Relaxed structures: P6/mmm BaAg5(10-10) on Fm-3m TaN(100)

3 cells of BaAg5(10-10) on 8 of TaN(100), with [0001] along [001]; the film is strained by +0.4% and −3.4% in the plane and +2.3% along its normal. The learned potential PET-MAD placed the film on the substrate, for up to three pairs of terminations. DFT then relaxed up to 6 Å on each side of the interface, with the rest of the substrate held and the rest of the film rigid, and the same atoms of each slab alone.

The interface (45 Ag, 9 Ba, 48 N and 48 Ta atoms), relaxed in r2SCAN+rVV10:
150
Lattice="3.1032 3.1032 0 -12.4126 12.4126 0 0 0 40.32" pbc="T T F"
N -0.277 3.003 6.588
N 2.826 3.003 6.588
N -3.381 6.106 6.588
N -0.277 6.106 6.588
N -6.484 9.209 6.588
N -3.381 9.209 6.588
N -9.587 12.312 6.588
N -6.484 12.312 6.588
Ta 1.272 1.448 6.949
Ta -1.831 4.551 6.949
Ta 1.272 4.551 6.949
Ta -4.934 7.654 6.949
Ta -1.831 7.654 6.949
Ta -8.037 10.757 6.949
Ta -4.934 10.757 6.949
Ta -8.037 13.86 6.949
Ta -0.238 3.025 8.874
Ta 2.865 3.025 8.874
Ta -3.341 6.128 8.874
Ta -0.238 6.128 8.874
Ta -6.444 9.231 8.874
Ta -3.341 9.231 8.874
Ta -9.547 12.334 8.874
Ta -6.444 12.334 8.874
N 1.314 1.476 9.126
N -1.789 4.58 9.126
N 1.314 4.579 9.126
N -4.892 7.683 9.126
N -1.789 7.683 9.126
N -7.995 10.786 9.126
N -4.892 10.786 9.126
N -7.995 13.889 9.126
N -0.301 3.011 11.129
N 2.802 3.011 11.129
N -3.404 6.114 11.129
N -0.301 6.114 11.129
N -6.507 9.217 11.129
N -3.404 9.217 11.129
N -9.61 12.32 11.129
N -6.507 12.32 11.129
Ta 1.259 1.462 11.34
Ta -1.844 4.565 11.34
Ta 1.259 4.565 11.34
Ta -4.947 7.668 11.34
Ta -1.844 7.668 11.34
Ta -8.05 10.771 11.34
Ta -4.947 10.771 11.34
Ta -8.05 13.874 11.34
Ta -0.116 0.13 13.327
Ta -3.159 3.201 13.308
Ta -0.044 3.214 13.32
Ta -6.241 6.248 13.329
Ta -3.171 6.329 13.313
Ta -6.292 9.426 13.314
Ta -9.357 12.5 13.319
Ta -6.305 12.492 13.332
N 1.482 1.632 13.569
N -1.621 1.685 13.601
N -4.69 4.74 13.597
N -1.623 4.758 13.562
N -7.811 7.829 13.559
N -4.748 7.86 13.57
N -7.849 10.937 13.587
N -10.955 10.987 13.551
N -0.057 3.13 15.595
N 2.95 3.1 15.605
N -0.144 6.233 15.575
N -3.242 6.307 15.596
N -3.275 9.371 15.607
N -6.308 9.473 15.577
N -6.428 12.425 15.576
N -9.296 12.493 15.574
Ta -1.685 4.677 15.76
Ta 1.458 4.717 15.816
Ta -1.662 7.832 15.813
Ta -7.88 7.933 15.784
Ta -4.892 7.863 15.782
Ta -7.95 10.839 15.844
Ta -10.897 10.979 15.785
Ta -10.939 13.87 15.785
Ta -3.127 3.27 17.753
Ta -0.113 3.254 17.767
Ta 2.856 3.341 17.804
Ta -3.152 6.295 17.758
Ta -3.047 9.243 17.797
Ta -6.333 9.32 17.808
Ta -9.363 9.377 17.809
Ta -9.465 12.426 17.804
N -4.725 10.835 17.914
N -7.948 14.03 17.894
N 1.44 1.663 17.957
N -1.599 4.805 18
N -4.727 7.821 17.98
N -7.821 10.953 18.027
N -1.693 1.733 18.099
N -4.656 4.696 18.099
Ag -4.651 10.025 20.201
Ag -8.712 14.088 20.18
Ag -0.564 5.73 20.403
Ag 1.046 1.168 20.667
Ag -5.153 7.361 20.685
Ag -7.209 9.508 20.825
Ag -9.229 11.529 20.82
Ag -1.038 3.149 20.885
Ag -3.159 5.265 20.871
Ag 1.605 3.67 21.534
Ag -2.64 7.909 21.528
Ag -6.665 12.07 21.552
Ag 0.036 2.173 23.375
Ag -4.143 6.348 23.369
Ba -4.597 9.988 23.381
Ag -8.233 10.5 23.397
Ba -8.733 14.14 23.375
Ba -0.548 5.772 23.487
Ag 1.578 3.757 25.115
Ag -2.56 7.895 25.115
Ag -6.697 12.032 25.115
Ag 1.06 1.174 25.978
Ag -1.009 3.241 25.974
Ag -3.078 5.311 25.978
Ag -5.146 7.379 25.974
Ag -7.215 9.449 25.978
Ag -9.284 11.517 25.974
Ag -0.491 5.826 26.836
Ag -4.629 9.964 26.836
Ag -8.766 14.101 26.836
Ba 1.578 3.759 28.556
Ag -2.043 4.275 28.556
Ba -2.559 7.897 28.556
Ag -6.18 8.413 28.556
Ba -6.697 12.034 28.556
Ag -10.318 12.55 28.556
Ag -0.492 5.824 30.284
Ag -4.63 9.962 30.284
Ag -8.767 14.099 30.284
Ag 1.074 1.157 31.124
Ag -1.023 3.253 31.13
Ag -3.064 5.294 31.124
Ag -5.16 7.39 31.13
Ag -7.202 9.432 31.124
Ag -9.298 11.528 31.13
Ag 1.578 3.755 31.914
Ag -2.56 7.892 31.914
Ag -6.697 12.03 31.914
Ag 0.029 2.202 33.615
Ag -4.109 6.34 33.615
Ag -8.247 10.478 33.615
Ba -0.483 5.826 33.744
Ba -4.621 9.963 33.744
Ba -8.758 14.101 33.744

The strained slab of P6/mmm BaAg5(10-10) alone (45 Ag and 9 Ba atoms), relaxed in r2SCAN+rVV10:
54
Lattice="3.1032 3.1032 0 -12.4126 12.4126 0 0 0 26.88" pbc="T T F"
Ag -0.235 6.105 6.631
Ag -4.372 10.242 6.631
Ag -8.509 14.379 6.631
Ag 1.344 1.423 7.434
Ag -0.779 3.546 7.435
Ag -2.793 5.561 7.435
Ag -4.916 7.684 7.435
Ag -6.931 9.698 7.434
Ag -9.053 11.82 7.435
Ag 1.834 4.036 8.062
Ag -2.303 8.174 8.064
Ag -6.441 12.311 8.063
Ag 0.283 2.484 9.903
Ba -0.233 6.106 9.884
Ag -3.855 6.622 9.903
Ba -4.373 10.242 9.884
Ag -7.993 10.759 9.903
Ba -8.509 14.381 9.884
Ag 1.834 4.036 11.616
Ag -2.304 8.173 11.616
Ag -6.441 12.311 11.616
Ag 1.316 1.452 12.479
Ag -0.753 3.52 12.475
Ag -2.822 5.59 12.479
Ag -4.89 7.657 12.475
Ag -6.959 9.727 12.479
Ag -9.028 11.795 12.475
Ag -0.235 6.104 13.337
Ag -4.373 10.242 13.337
Ag -8.51 14.38 13.337
Ba 1.834 4.038 15.057
Ag -1.787 4.553 15.057
Ba -2.303 8.175 15.057
Ag -5.924 8.691 15.057
Ba -6.441 12.313 15.057
Ag -10.062 12.829 15.057
Ag -0.236 6.103 16.785
Ag -4.374 10.24 16.785
Ag -8.511 14.378 16.785
Ag 1.33 1.435 17.625
Ag -0.767 3.531 17.631
Ag -2.808 5.573 17.625
Ag -4.904 7.669 17.631
Ag -6.946 9.71 17.625
Ag -9.042 11.806 17.631
Ag 1.834 4.033 18.415
Ag -2.304 8.171 18.415
Ag -6.441 12.308 18.415
Ag 0.285 2.481 20.116
Ag -3.853 6.618 20.116
Ag -7.991 10.756 20.116
Ba -0.227 6.104 20.245
Ba -4.365 10.242 20.245
Ba -8.502 14.379 20.245

The interface (45 Ag, 9 Ba, 48 N and 48 Ta atoms), relaxed in r2SCAN+rVV10:
150
Lattice="3.1032 3.1032 0 -12.4126 12.4126 0 0 0 40.96" pbc="T T F"
N -0.277 3.003 6.658
N 2.826 3.003 6.658
N -3.381 6.106 6.658
N -0.277 6.106 6.658
N -6.484 9.209 6.658
N -3.381 9.209 6.658
N -9.587 12.312 6.658
N -6.484 12.312 6.658
Ta 1.272 1.448 7.019
Ta -1.831 4.551 7.019
Ta 1.272 4.551 7.019
Ta -4.934 7.654 7.019
Ta -1.831 7.654 7.019
Ta -8.037 10.757 7.019
Ta -4.934 10.757 7.019
Ta -8.037 13.86 7.019
Ta -0.238 3.025 8.944
Ta 2.865 3.025 8.944
Ta -3.341 6.128 8.944
Ta -0.238 6.128 8.944
Ta -6.444 9.231 8.944
Ta -3.341 9.231 8.944
Ta -9.547 12.334 8.944
Ta -6.444 12.334 8.944
N 1.314 1.476 9.196
N -1.789 4.58 9.196
N 1.314 4.579 9.196
N -4.892 7.683 9.196
N -1.789 7.683 9.196
N -7.995 10.786 9.196
N -4.892 10.786 9.196
N -7.995 13.889 9.196
N -0.301 3.011 11.199
N 2.802 3.011 11.199
N -3.404 6.114 11.199
N -0.301 6.114 11.199
N -6.507 9.217 11.199
N -3.404 9.217 11.199
N -9.61 12.32 11.199
N -6.507 12.32 11.199
Ta 1.259 1.462 11.411
Ta -1.844 4.565 11.411
Ta 1.259 4.565 11.411
Ta -4.947 7.668 11.411
Ta -1.844 7.668 11.411
Ta -8.05 10.771 11.411
Ta -4.947 10.771 11.411
Ta -8.05 13.874 11.411
Ta -0.026 3.135 13.386
Ta 2.865 3.169 13.405
Ta -3.119 6.257 13.39
Ta -0.231 6.284 13.405
Ta -6.242 9.362 13.385
Ta -3.329 9.383 13.395
Ta -9.34 12.459 13.373
Ta -6.414 12.494 13.397
N 1.432 1.508 13.626
N -1.693 1.698 13.637
N -1.665 4.618 13.627
N -4.785 4.816 13.627
N -4.776 7.726 13.621
N -7.893 7.904 13.642
N -7.865 10.849 13.639
N -10.995 11.005 13.638
N -3.362 9.252 15.622
N -9.367 12.524 15.628
N 2.899 3.088 15.658
N -0.097 3.178 15.656
N -0.232 6.185 15.652
N -3.209 6.285 15.661
N -6.316 9.375 15.667
N -6.403 12.402 15.659
Ta 1.371 1.518 15.842
Ta -1.692 7.848 15.82
Ta -1.749 4.614 15.869
Ta 1.416 4.751 15.861
Ta -4.892 7.71 15.854
Ta -7.959 10.858 15.871
Ta -4.768 10.916 15.858
Ta -10.937 10.959 15.858
Ta -0.113 2.977 17.804
Ta -3.249 3.32 17.807
Ta -6.206 6.327 17.752
Ta -9.596 12.39 17.755
Ta 2.928 3.222 17.909
Ta -3.196 6.168 17.907
Ta -6.492 9.43 17.879
Ta -6.214 12.418 17.877
N 1.47 1.58 18.11
N -1.549 4.698 18.088
N 1.285 4.703 18.097
N -1.75 7.819 18.084
N -4.756 7.878 18.055
N -4.775 10.795 18.109
N -7.921 11.04 18.122
N -7.943 13.94 18.083
Ag 0.283 1.038 20.718
Ba -0.185 4.676 20.745
Ag -3.723 5.181 20.696
Ba -4.412 8.701 20.743
Ag -7.935 9.332 20.692
Ba -8.333 13.047 20.752
Ag 1.889 2.593 22.474
Ag -2.245 6.742 22.458
Ag -6.377 10.871 22.462
Ag -0.698 2.093 23.285
Ag -2.764 4.139 23.284
Ag -4.846 6.218 23.268
Ag -6.893 8.275 23.271
Ag -8.969 10.362 23.278
Ag -11.02 12.422 23.276
Ag -0.178 4.666 24.178
Ag -4.315 8.799 24.174
Ag -8.449 12.944 24.176
Ba 1.892 2.597 25.876
Ag -1.729 3.113 25.875
Ba -2.245 6.734 25.876
Ag -5.867 7.25 25.875
Ba -6.383 10.872 25.876
Ag -10.004 11.388 25.875
Ag -0.177 4.664 27.595
Ag -4.315 8.801 27.595
Ag -8.452 12.939 27.595
Ag -0.695 2.08 28.458
Ag -2.764 4.148 28.454
Ag -4.833 6.218 28.458
Ag -6.901 8.285 28.454
Ag -8.97 10.355 28.458
Ag -11.039 12.423 28.454
Ag 1.891 2.595 29.317
Ag -2.246 6.732 29.317
Ag -6.384 10.87 29.317
Ag 0.341 1.042 31.017
Ba -0.175 4.664 31.024
Ag -3.796 5.179 31.017
Ba -4.313 8.801 31.024
Ag -7.934 9.317 31.017
Ba -8.45 12.939 31.024
Ag 1.891 2.592 32.837
Ag -2.247 6.73 32.837
Ag -6.384 10.867 32.837
Ag -0.72 2.102 33.483
Ag -2.735 4.12 33.484
Ag -4.858 6.239 33.483
Ag -6.873 8.257 33.484
Ag -8.995 10.377 33.483
Ag -11.011 12.395 33.484
Ag -0.178 4.661 34.296
Ag -4.315 8.799 34.296
Ag -8.453 12.936 34.296

The strained slab of P6/mmm BaAg5(10-10) alone (45 Ag and 9 Ba atoms), relaxed in r2SCAN+rVV10:
54
Lattice="3.1032 3.1032 0 -12.4126 12.4126 0 0 0 26.88" pbc="T T F"
Ba -0.259 4.595 6.609
Ba -4.396 8.733 6.609
Ba -8.534 12.87 6.609
Ag 0.256 0.974 6.733
Ag -3.881 5.112 6.733
Ag -8.019 9.249 6.733
Ag 1.808 2.525 8.439
Ag -2.33 6.663 8.439
Ag -6.467 10.8 8.439
Ag -0.794 2.024 9.214
Ag -2.832 4.062 9.215
Ag -4.932 6.162 9.214
Ag -6.969 8.2 9.215
Ag -9.069 10.3 9.214
Ag -11.107 12.337 9.215
Ag -0.261 4.595 10.088
Ag -4.399 8.732 10.088
Ag -8.537 12.87 10.088
Ba 1.808 2.528 11.824
Ag -1.813 3.044 11.824
Ba -2.33 6.666 11.824
Ag -5.951 7.181 11.824
Ba -6.467 10.803 11.824
Ag -10.088 11.319 11.824
Ag -0.261 4.595 13.544
Ag -4.399 8.732 13.544
Ag -8.537 12.87 13.544
Ag -0.779 2.011 14.407
Ag -2.848 4.079 14.403
Ag -4.917 6.149 14.407
Ag -6.985 8.216 14.403
Ag -9.054 10.287 14.407
Ag -11.123 12.354 14.403
Ag 1.807 2.526 15.265
Ag -2.33 6.664 15.265
Ag -6.468 10.801 15.265
Ag 0.257 0.973 16.966
Ba -0.259 4.595 16.972
Ag -3.881 5.111 16.966
Ba -4.397 8.733 16.972
Ag -8.018 9.248 16.966
Ba -8.535 12.87 16.972
Ag 1.807 2.523 18.786
Ag -2.331 6.661 18.786
Ag -6.468 10.799 18.786
Ag -0.804 2.033 19.432
Ag -2.82 4.051 19.433
Ag -4.942 6.171 19.432
Ag -6.957 8.189 19.433
Ag -9.079 10.308 19.432
Ag -11.095 12.326 19.433
Ag -0.262 4.593 20.244
Ag -4.399 8.73 20.244
Ag -8.537 12.868 20.244
